Relaxed structures: Pmc21 ScAlN2(010) [wurtzite (10-10)] on Pnnm In4Se3(010)

6 cells of ScAlN2(010) on 2 of In4Se3(010), with [20-1] along [001]; the film is strained by +5.0% and −2.1% in the plane and −1.4% along its normal. The learned potential PET-MAD placed the film on the substrate, for up to three pairs of terminations. DFT then relaxed up to 6 Å on each side of the interface, with the rest of the substrate held and the rest of the film rigid, and the same atoms of each slab alone.

The interface (48 Al, 48 In, 96 N, 48 Sc and 36 Se atoms), relaxed in r2SCAN+rVV10:
276
Lattice="8.1703 0 0 0 12.3722 0 0 0 64" pbc="T T F"
Se 4.082 8.149 7.668
Se 8.167 8.149 7.668
In 4.083 11.017 8.035
In 8.169 11.017 8.035
In 2.038 7.889 9.297
In 6.123 7.889 9.297
Se 2.042 10.443 10.341
Se 6.128 10.443 10.341
In 2.05 6.507 11.709
In 6.135 6.507 11.709
Se 2.051 1.744 12.193
Se 6.136 1.744 12.193
In -0.001 10.434 12.17
In 4.084 10.434 12.17
Se 0.005 7.881 12.956
Se 4.09 7.881 12.956
In 2.04 4.151 13.242
In 6.125 4.151 13.242
In 0.011 0.523 13.49
In 4.096 0.523 13.49
Se 0 4.319 14.996
Se 4.085 4.319 14.996
In 2.043 7.49 15.353
In 6.128 7.49 15.353
Se 2.043 10.444 15.361
Se 6.128 10.444 15.361
In 0 1.779 15.958
In 4.085 1.779 15.958
In 0 10.593 17.032
In 4.085 10.593 17.032
Se 2.043 1.928 17.629
Se 6.128 1.928 17.629
In 2.043 4.882 17.637
In 6.128 4.882 17.637
Se 0 8.053 17.994
Se 4.085 8.053 17.994
In 0 12.056 19.385
In 4.085 12.056 19.385
In 2.043 8.176 19.751
In 6.128 8.176 19.751
Se 0 4.465 20.024
Se 4.085 4.465 20.024
Se 2.043 10.651 20.688
Se 6.128 10.651 20.688
In 0 1.99 20.961
In 4.085 1.99 20.961
In 2.043 5.87 21.327
In 6.128 5.87 21.327
Se 2.043 1.867 22.718
Se 6.128 1.867 22.718
Se 0 8.114 23.083
Se 4.085 8.114 23.083
In 0 11.068 23.075
In 4.085 11.068 23.075
In 2.043 4.407 23.681
In 6.128 4.407 23.681
In 2.043 7.965 24.754
In 6.128 7.965 24.754
In 0 1.304 25.359
In 4.085 1.304 25.359
Se 0 4.258 25.352
Se 4.085 4.258 25.352
Se 2.043 10.506 25.716
Se 6.128 10.506 25.716
In 2.023 6.683 27.226
In 6.106 6.707 27.247
In 4.084 10.28 27.429
In 8.167 10.318 27.452
Se 6.16 1.867 27.667
Se 2.043 1.759 27.835
Se 8.162 7.962 28.542
Se 4.06 7.95 28.554
In 1.989 4.318 28.705
In 4.196 0.338 28.796
In 6.114 4.355 28.768
In 8.103 0.361 28.898
Se 3.992 4.339 30.502
Se 8.164 4.332 30.495
In 4.272 1.764 31.132
In 8.084 1.785 31.29
Se 2.181 1.285 32.727
Se 6.099 2.398 32.95
In 5.755 6.088 33.151
In 2.316 4.009 33.367
Sc 4.373 1.686 35.168
N 5.92 5.559 35.25
Sc 4.092 8.187 35.198
Sc 1.479 12.327 35.216
N 3.222 3.502 35.312
Sc 7.11 3.614 35.285
Sc 1.371 6.146 35.281
N 0.278 7.855 35.349
Sc 6.897 10.15 35.286
N 3.037 9.859 35.353
N 5.783 11.87 35.391
N 0.338 1.664 35.467
Al 4.237 4.967 36.106
Al 6.87 7.095 36.136
Al 1.419 9.218 36.134
Al 6.934 0.814 36.223
Al 1.576 2.933 36.228
N 3.169 6.586 36.166
N 5.78 8.654 36.215
N 0.385 10.822 36.221
Al 4.153 11.191 36.165
N 3.13 0.436 36.26
N 5.87 2.401 36.321
N 0.519 4.528 36.252
N 4.509 4.539 37.912
N 7.206 6.586 37.907
N 1.765 8.662 37.911
N 7.237 0.395 38.016
N 1.829 2.483 38.008
Al 0.099 5.034 38.02
Al 2.825 7.102 37.989
Al 5.517 9.151 38.031
N 4.485 10.715 37.961
Al 2.842 0.908 38.061
Al 5.534 2.962 38.061
Al 0.103 11.221 38.053
N 4.436 1.606 38.948
N 7.147 3.687 38.922
N 1.693 5.766 38.91
N 4.409 7.788 38.912
N 7.14 9.838 38.906
N 1.709 11.918 38.93
Sc 0.146 1.853 38.98
Sc 2.871 3.941 38.986
Sc 5.581 5.962 38.968
Sc 0.138 8.011 38.955
Sc 2.847 10.082 38.973
Sc 5.575 12.143 38.986
Sc 4.224 1.842 41.039
Sc 6.947 3.904 41.039
Sc 1.5 5.966 41.039
Sc 4.224 8.028 41.039
Sc 6.947 10.09 41.039
Sc 1.5 12.152 41.039
N 0.331 1.614 41.082
N 3.054 3.676 41.082
N 5.778 5.738 41.082
N 0.331 7.8 41.082
N 3.054 9.862 41.082
N 5.778 11.924 41.082
Al 6.907 0.896 41.979
Al 1.46 2.958 41.979
Al 4.184 5.02 41.979
Al 6.907 7.082 41.979
Al 1.46 9.144 41.979
Al 4.184 11.206 41.979
N 3.146 0.401 42.086
N 5.87 2.463 42.086
N 0.423 4.525 42.086
N 3.146 6.587 42.086
N 5.87 8.649 42.086
N 0.423 10.711 42.086
N 7.231 0.403 43.75
N 1.784 2.465 43.75
N 4.508 4.527 43.75
N 7.231 6.589 43.75
N 1.784 8.651 43.75
N 4.508 10.713 43.75
Al 2.822 0.896 43.858
Al 5.545 2.958 43.858
Al 0.098 5.02 43.858
Al 2.822 7.082 43.858
Al 5.545 9.144 43.858
Al 0.098 11.206 43.858
N 4.414 1.617 44.756
Sc 0.141 1.84 44.798
N 7.137 3.679 44.756
Sc 2.864 3.902 44.798
N 1.69 5.741 44.756
Sc 5.587 5.965 44.798
N 4.414 7.803 44.756
Sc 0.141 8.027 44.798
N 7.137 9.865 44.756
Sc 2.864 10.089 44.798
N 1.69 11.927 44.756
Sc 5.587 12.151 44.798
N 0.331 1.614 46.917
Sc 4.224 1.842 46.875
N 3.054 3.676 46.917
Sc 6.947 3.904 46.875
N 5.778 5.738 46.917
Sc 1.5 5.966 46.875
N 0.331 7.8 46.917
Sc 4.224 8.028 46.875
N 3.054 9.862 46.917
Sc 6.947 10.09 46.875
N 5.778 11.924 46.917
Sc 1.5 12.152 46.875
Al 6.907 0.896 47.814
Al 1.46 2.958 47.814
Al 4.184 5.02 47.814
Al 6.907 7.082 47.814
Al 1.46 9.144 47.814
Al 4.184 11.206 47.814
N 3.146 0.401 47.921
N 5.87 2.463 47.921
N 0.423 4.525 47.921
N 3.146 6.587 47.921
N 5.87 8.649 47.921
N 0.423 10.711 47.921
N 7.231 0.403 49.585
N 1.784 2.465 49.585
N 4.508 4.527 49.585
N 7.231 6.589 49.585
N 1.784 8.651 49.585
N 4.508 10.713 49.585
Al 2.822 0.896 49.693
Al 5.545 2.958 49.693
Al 0.098 5.02 49.693
Al 2.822 7.082 49.693
Al 5.545 9.144 49.693
Al 0.098 11.206 49.693
N 4.414 1.617 50.591
Sc 0.141 1.84 50.634
N 7.137 3.679 50.591
Sc 2.864 3.902 50.634
N 1.69 5.741 50.591
Sc 5.587 5.965 50.634
N 4.414 7.803 50.591
Sc 0.141 8.027 50.634
N 7.137 9.865 50.591
Sc 2.864 10.089 50.634
N 1.69 11.927 50.591
Sc 5.587 12.151 50.634
N 0.331 1.612 52.748
Sc 4.224 1.841 52.704
N 3.054 3.674 52.748
Sc 6.948 3.903 52.704
N 5.778 5.736 52.748
Sc 1.501 5.965 52.704
N 0.331 7.798 52.748
Sc 4.224 8.027 52.704
N 3.054 9.86 52.748
Sc 6.948 10.089 52.704
N 5.778 11.922 52.748
Sc 1.501 12.151 52.704
Al 6.904 0.901 53.615
Al 1.457 2.963 53.615
Al 4.181 5.025 53.615
Al 6.904 7.087 53.615
Al 1.457 9.149 53.615
Al 4.181 11.211 53.615
N 3.147 0.4 53.721
N 5.87 2.462 53.721
N 0.423 4.524 53.721
N 3.147 6.587 53.721
N 5.87 8.649 53.721
N 0.423 10.71 53.721
N 7.237 0.399 55.401
N 1.79 2.461 55.401
N 4.514 4.523 55.401
N 7.237 6.585 55.401
N 1.79 8.647 55.401
N 4.514 10.709 55.401
Al 2.842 0.861 55.533
Al 5.566 2.923 55.533
Al 0.119 4.985 55.533
Al 2.842 7.047 55.533
Al 5.566 9.109 55.533
Al 0.119 11.171 55.533
N 4.463 1.542 56.331
Sc 0.111 1.885 56.346
N 7.186 3.603 56.331
Sc 2.835 3.948 56.346
N 1.739 5.666 56.331
Sc 5.558 6.01 56.346
N 4.463 7.728 56.331
Sc 0.111 8.072 56.346
N 7.186 9.79 56.331
Sc 2.835 10.134 56.346
N 1.739 11.852 56.331
Sc 5.558 12.196 56.346

The strained slab of Pmc21 ScAlN2(010) [wurtzite (10-10)] alone (48 Al, 96 N and 48 Sc atoms), relaxed in r2SCAN+rVV10:
192
Lattice="8.1703 0 0 0 12.3722 0 0 0 34.56" pbc="T T F"
Sc 4.202 1.885 6.742
Sc 6.926 3.946 6.742
Sc 1.48 6.006 6.742
Sc 4.203 8.07 6.742
Sc 6.924 10.134 6.741
Sc 1.478 12.195 6.742
N 0.379 1.54 6.784
N 3.102 3.602 6.784
N 5.826 5.663 6.785
N 0.381 7.723 6.784
N 3.103 9.787 6.784
N 5.825 11.851 6.784
Al 6.924 0.865 7.579
Al 1.477 2.926 7.579
Al 4.202 4.988 7.579
Al 6.926 7.05 7.578
Al 1.478 9.112 7.578
Al 4.2 11.175 7.579
N 3.146 0.406 7.703
N 5.87 2.468 7.703
N 0.423 4.529 7.704
N 3.147 6.591 7.704
N 5.871 8.654 7.702
N 0.423 10.715 7.702
N 7.225 0.406 9.39
N 1.778 2.468 9.391
N 4.501 4.53 9.391
N 7.224 6.593 9.391
N 1.777 8.655 9.39
N 4.501 10.717 9.39
Al 2.816 0.908 9.495
Al 5.539 2.97 9.495
Al 0.092 5.032 9.495
Al 2.815 7.095 9.495
Al 5.539 9.156 9.494
Al 0.092 11.218 9.494
N 4.418 1.612 10.369
Sc 0.133 1.84 10.413
N 7.142 3.674 10.369
Sc 2.857 3.902 10.413
N 1.695 5.737 10.369
Sc 5.58 5.965 10.413
N 4.418 7.799 10.369
Sc 0.133 8.026 10.413
N 7.142 9.861 10.369
Sc 2.857 10.088 10.413
N 1.695 11.922 10.369
Sc 5.58 12.15 10.413
N 0.329 1.615 12.526
Sc 4.222 1.843 12.483
N 3.053 3.677 12.526
Sc 6.946 3.905 12.483
N 5.776 5.739 12.526
Sc 1.499 5.967 12.483
N 0.329 7.801 12.526
Sc 4.222 8.029 12.483
N 3.053 9.863 12.526
Sc 6.946 10.091 12.483
N 5.776 11.925 12.526
Sc 1.499 12.153 12.483
Al 6.906 0.897 13.423
Al 1.459 2.959 13.423
Al 4.183 5.021 13.423
Al 6.906 7.083 13.423
Al 1.459 9.145 13.423
Al 4.183 11.207 13.423
N 3.145 0.402 13.53
N 5.868 2.464 13.53
N 0.421 4.526 13.53
N 3.145 6.588 13.53
N 5.868 8.65 13.53
N 0.421 10.712 13.53
N 7.23 0.404 15.194
N 1.783 2.466 15.194
N 4.506 4.528 15.194
N 7.23 6.59 15.194
N 1.783 8.652 15.194
N 4.506 10.714 15.194
Al 2.821 0.897 15.301
Al 5.544 2.959 15.301
Al 0.097 5.021 15.301
Al 2.821 7.083 15.301
Al 5.544 9.145 15.301
Al 0.097 11.207 15.301
N 4.412 1.618 16.2
Sc 0.139 1.841 16.242
N 7.136 3.68 16.2
Sc 2.862 3.904 16.242
N 1.689 5.742 16.2
Sc 5.586 5.965 16.242
N 4.412 7.804 16.2
Sc 0.139 8.028 16.242
N 7.136 9.866 16.2
Sc 2.862 10.09 16.242
N 1.689 11.928 16.2
Sc 5.586 12.152 16.242
Sc 4.222 1.843 18.319
Sc 6.946 3.905 18.319
Sc 1.499 5.967 18.319
Sc 4.222 8.029 18.319
Sc 6.946 10.091 18.319
Sc 1.499 12.153 18.319
N 0.329 1.615 18.361
N 3.053 3.677 18.361
N 5.776 5.739 18.361
N 0.329 7.801 18.361
N 3.053 9.863 18.361
N 5.776 11.925 18.361
Al 6.906 0.897 19.258
Al 1.459 2.959 19.258
Al 4.183 5.021 19.258
Al 6.906 7.083 19.258
Al 1.459 9.145 19.258
Al 4.183 11.207 19.258
N 3.145 0.402 19.365
N 5.868 2.464 19.365
N 0.421 4.526 19.365
N 3.145 6.588 19.365
N 5.868 8.65 19.365
N 0.421 10.712 19.365
N 7.23 0.404 21.029
N 1.783 2.466 21.029
N 4.506 4.528 21.029
N 7.23 6.59 21.029
N 1.783 8.652 21.029
N 4.506 10.714 21.029
Al 2.821 0.897 21.137
Al 5.544 2.959 21.137
Al 0.097 5.021 21.137
Al 2.821 7.083 21.137
Al 5.544 9.145 21.137
Al 0.097 11.207 21.137
N 4.412 1.618 22.035
N 7.136 3.68 22.035
N 1.689 5.742 22.035
N 4.412 7.804 22.035
N 7.136 9.866 22.035
N 1.689 11.928 22.035
Sc 0.139 1.841 22.078
Sc 2.862 3.904 22.078
Sc 5.586 5.965 22.078
Sc 0.139 8.028 22.078
Sc 2.862 10.09 22.078
Sc 5.586 12.152 22.078
Sc 4.223 1.842 24.148
Sc 6.946 3.904 24.148
Sc 1.499 5.966 24.148
Sc 4.223 8.028 24.148
Sc 6.946 10.09 24.148
Sc 1.499 12.152 24.148
N 0.33 1.613 24.192
N 3.053 3.675 24.192
N 5.776 5.737 24.192
N 0.33 7.799 24.192
N 3.053 9.861 24.192
N 5.776 11.923 24.192
Al 6.902 0.902 25.058
Al 1.456 2.964 25.058
Al 4.179 5.026 25.058
Al 6.902 7.088 25.058
Al 1.456 9.15 25.058
Al 4.179 11.212 25.058
N 3.145 0.401 25.165
N 5.869 2.463 25.165
N 0.422 4.525 25.165
N 3.145 6.587 25.165
N 5.869 8.649 25.165
N 0.422 10.711 25.165
N 7.236 0.4 26.845
N 1.789 2.462 26.845
N 4.513 4.524 26.845
N 7.236 6.586 26.845
N 1.789 8.648 26.845
N 4.513 10.71 26.845
Al 2.841 0.862 26.977
Al 5.564 2.924 26.977
Al 0.117 4.986 26.977
Al 2.841 7.048 26.977
Al 5.564 9.11 26.977
Al 0.117 11.172 26.977
N 4.461 1.542 27.775
Sc 0.11 1.887 27.79
N 7.185 3.604 27.775
Sc 2.833 3.949 27.79
N 1.738 5.667 27.775
Sc 5.557 6.011 27.79
N 4.461 7.729 27.775
Sc 0.11 8.073 27.79
N 7.185 9.791 27.775
Sc 2.833 10.135 27.79
N 1.738 11.853 27.775
Sc 5.557 12.197 27.79
